Relaxed point defects in Ac5Cs5Ta6Nb4O35 (P4)

Each is one defect in a periodic cell, named by the atoms that it adds and removes. Nearby atoms may have rearranged, and its site needn't be the most stable one. Unless it was free, the lattice is the bulk crystal's, which may come from another functional.

Nb in place of one Cs atom (Ac10Cs9Nb9O70Ta12, charge +3, atomic moments summing to 0.8 μB), loosely relaxed in r2SCAN:
110
Lattice="-8.7653 -8.7653 0 8.7653 -8.7653 0 0 -8.7653 11.4848" pbc="T T T"
Ac -4.28 -13.101 -0.001
Ac 0.879 -6.128 0.078
O 1.742 -7.9 1.805
O -0.875 -7.022 1.806
O 2.634 -5.26 1.806
O 0.003 -4.378 1.806
O 1.744 -16.653 1.888
O -0.864 -15.787 1.883
O 2.62 -14.024 1.876
O 0.001 -13.158 1.873
O -2.598 -12.267 1.918
O 6.156 -12.259 1.9
O -5.244 -11.411 1.89
O 3.515 -11.424 1.922
O -7.897 -10.507 1.946
O 0.872 -10.515 1.949
O -1.757 -9.62 1.908
O 7.013 -9.608 1.917
O -4.412 -8.773 1.918
O 4.364 -8.78 1.894
O -3.51 -6.14 1.939
O -3.502 -14.902 1.952
Ta -0.003 -8.776 2.326
Ta 0.008 -17.52 2.375
Nb 3.487 -15.768 2.404
Nb -1.737 -14.04 2.406
Nb -7.007 -12.251 2.352
Nb 1.742 -12.278 2.405
Nb -3.499 -10.518 2.387
Nb 5.265 -10.517 2.387
Nb 3.514 -7.018 2.353
Nb -1.764 -5.259 2.352
O -7 -12.304 4.121
O 0 -8.718 4.095
O 3.462 -7.021 4.122
O -1.715 -5.253 4.121
O -0.009 -17.538 4.151
O 3.515 -15.774 4.18
O -1.752 -14.018 4.183
O 1.756 -12.269 4.181
O -3.51 -10.526 4.161
O 5.261 -10.518 4.161
Cs -0.87 -20.181 5.791
Cs 2.593 -18.363 5.794
Cs -2.578 -16.642 5.796
Cs 4.359 -13.169 5.823
Cs -4.414 -13.147 5.813
Cs -0.851 -11.41 5.798
Cs 2.625 -9.602 5.784
Cs -2.579 -7.899 5.773
Cs 0.874 -6.144 5.766
Nb 0.875 -14.9 7.106
O 1.769 -21.113 7.288
O -3.503 -19.285 7.259
O -5.339 -15.805 7.288
O 7.099 -14.004 7.286
O -3.5 -10.511 7.258
O -0.026 -8.692 7.289
O 2.711 -15.516 7.547
O -0.965 -14.297 7.545
O 1.487 -13.063 7.543
O 0.265 -16.743 7.552
Ta -3.502 -19.283 9.041
Ta -3.505 -10.518 9.04
Ta 1.768 -21.054 9.07
Ta -5.278 -15.794 9.069
Ta 7.032 -14.011 9.068
Ta -0.015 -8.748 9.068
O 0.889 -19.247 9.284
O -1.739 -18.358 9.322
Ta 0.016 -17.514 9.341
O 4.339 -17.518 9.326
Ta 3.496 -15.762 9.337
O -3.472 -14.917 9.28
O 5.223 -14.886 9.262
Ta -1.742 -14.039 9.337
O -2.584 -12.285 9.313
Ta 1.741 -12.281 9.339
O 3.495 -11.438 9.321
O 0.863 -10.551 9.282
O 0.012 -21.91 9.529
O -2.604 -21.019 9.469
O 3.526 -20.183 9.465
O -4.405 -17.549 9.472
O -7.025 -16.662 9.525
O 7.883 -15.77 9.526
O -6.129 -14.034 9.521
O -1.768 -9.62 9.482
O 1.765 -16.666 9.83
O -0.889 -15.789 9.83
O 2.644 -14.01 9.819
O -0.012 -13.133 9.816
O 3.708 -15.81 11.348
O -1.95 -13.978 11.348
O 1.791 -12.073 11.347
Ac 0.88 -23.662 11.437
O -1.842 -22.819 11.387
O 1.737 -20.949 11.388
O -3.497 -19.282 11.37
O 5.259 -19.292 11.37
O -0.045 -17.73 11.368
O -5.187 -15.76 11.39
O 0.023 -8.841 11.417
Ac 4.317 -21.915 11.465
Ac -0.876 -20.232 11.462
Ac 2.684 -18.508 11.481
Ac -6.13 -18.343 11.463
Ac -2.733 -16.701 11.481
Ac 6.196 -16.649 11.462
Ac -0.928 -11.303 11.48

Nb in place of one Ac atom (Ac9Cs10Nb9O70Ta12, charge +2), loosely relaxed in r2SCAN:
110
Lattice="-8.7653 -8.7653 0 8.7653 -8.7653 0 0 -8.7653 11.4848" pbc="T T T"
O 0.03 -8.771 0.007
O 8.745 -8.778 0.015
Ac 4.374 -4.381 0.008
Nb 4.345 -13.087 0.554
O -4.499 -8.737 1.743
O 1.745 -16.52 1.828
O 0.164 -13.232 1.804
O 0.824 -10.581 1.84
O 4.455 -8.81 1.768
O -0.81 -6.934 1.81
O -0.161 -4.311 1.765
O -0.921 -15.801 1.882
O -7.865 -10.494 1.893
O 6.997 -9.782 1.853
O -1.813 -9.533 1.85
O 1.799 -7.988 1.884
O -3.505 -14.851 1.987
O -2.548 -12.201 2.009
O -5.277 -11.455 1.999
O 2.547 -5.321 1.992
O 3.451 -11.297 2.06
Ta -0.004 -17.522 2.246
O 2.987 -13.845 2.179
O 5.775 -12.441 2.174
Ta -0.016 -8.752 2.242
O -3.397 -6.366 2.249
Nb -1.72 -14.003 2.342
Nb -3.548 -10.469 2.33
Nb 3.514 -7.048 2.343
Nb 1.685 -3.525 2.341
Nb 3.499 -15.793 2.502
Nb 1.732 -12.234 2.51
Nb 5.249 -10.486 2.508
Nb -1.757 -5.285 2.508
O -0.007 -17.524 4.03
O -0.026 -8.755 4.027
O -1.64 -13.98 4.119
O -7.16 -12.332 4.118
O -3.576 -10.37 4.108
O 3.559 -7.124 4.121
O 3.392 -15.967 4.254
O 1.586 -12.219 4.267
O 5.258 -10.329 4.263
O -1.542 -5.239 4.259
Cs -4.404 -13.135 5.591
Cs -0.921 -20.059 5.819
Cs 0.899 -14.987 5.812
Cs 2.524 -9.661 5.804
Cs -2.567 -7.84 5.76
Cs 2.58 -18.432 5.879
Cs -2.605 -16.621 5.854
Cs -0.919 -11.354 5.855
Cs 0.888 -6.17 5.869
Cs 4.373 -13.135 6.05
O 1.498 -20.969 7.246
O -1.52 -14.109 7.246
O -3.429 -10.266 7.245
O -5.338 -16.029 7.254
O -3.577 -19.141 7.416
O 3.581 -15.89 7.402
O 7.118 -13.967 7.405
O 1.615 -12.339 7.4
O -0.03 -17.524 7.479
O -0.018 -8.761 7.471
Ta 1.773 -21.029 8.993
Ta -5.269 -15.75 8.998
Ta -1.79 -14.029 8.99
Ta -3.516 -10.543 8.991
O 3.428 -20.01 9.086
O -3.452 -15.037 9.121
O -6.309 -14.105 9.115
O -2.468 -12.194 9.114
Ta -1.714 -22.727 9.186
Ta -3.572 -19.223 9.197
Ta 3.555 -15.827 9.183
Ta 1.693 -12.327 9.181
Ta -0.016 -17.525 9.266
Ta -0.015 -8.764 9.255
O -2.654 -20.988 9.493
O 5.307 -14.9 9.52
O 2.643 -14.06 9.5
O 3.438 -11.384 9.497
O -1.812 -18.349 9.638
O 1.787 -16.693 9.592
O 7.953 -15.718 9.618
O 0.787 -10.575 9.606
O 0.03 -21.835 9.723
O 0.849 -19.329 9.683
O 4.429 -17.575 9.728
O -6.967 -16.688 9.695
O -0.878 -15.721 9.71
O -0.05 -13.225 9.73
O -1.824 -9.601 9.692
O -4.452 -17.475 9.754
Ac 1.011 -23.593 11.4
O 2.517 -21.274 11.362
O 4.997 -20.06 11.356
Ac 2.68 -18.528 11.447
O -5.018 -14.969 11.44
O -2.585 -13.765 11.443
Ac -1.03 -11.463 11.399
O -1.828 -22.727 11.48
Ac -1.021 -20.101 11.476
O -3.569 -19.4 11.474
Ac -6.204 -18.54 11.475
Ac -2.725 -16.484 11.466
Ac 6.175 -16.515 11.476
O 3.536 -15.694 11.47
Ac 1 -14.956 11.476
O 1.822 -12.314 11.471
